Relaxed crystal structures

Ba2GaGeN (P21/m), relaxed in r2SCAN+rVV10:
{"group": "P2_1/m", "cell": {"a": 7.246, "b": 4.184, "c": 9.265, "beta": 108.86}, "sites": [["Ba", "2e", 0.1887, 0.25, 0.3819], ["Ba", "2e", 0.2033, 0.25, 0.9609], ["Ga", "2e", 0.5398, 0.25, 0.754], ["Ge", "2e", 0.6575, 0.25, 0.297], ["N", "2e", 0.8146, 0.25, 0.8281]]}

Ba2GaPbN (P21/m), relaxed in r2SCAN+rVV10:
{"group": "P2_1/m", "cell": {"a": 7.415, "b": 4.426, "c": 9.554, "beta": 109.44}, "sites": [["Ba", "2e", 0.1987, 0.25, 0.4649], ["Ba", "2e", 0.1962, 0.25, 0.8721], ["Ga", "2e", 0.5532, 0.25, 0.2632], ["Pb", "2e", 0.6734, 0.25, 0.8007], ["N", "2e", 0.8209, 0.25, 0.3327]]}

Sr2GaGeN (P21/m), relaxed in r2SCAN+rVV10:
{"group": "P2_1/m", "cell": {"a": 6.89, "b": 4.052, "c": 8.706, "beta": 108.51}, "sites": [["Sr", "2e", 0.1863, 0.25, 0.3783], ["Sr", "2e", 0.2019, 0.25, 0.9657], ["Ga", "2e", 0.5352, 0.25, 0.7529], ["Ge", "2e", 0.675, 0.25, 0.2988], ["N", "2e", 0.8228, 0.25, 0.8292]]}
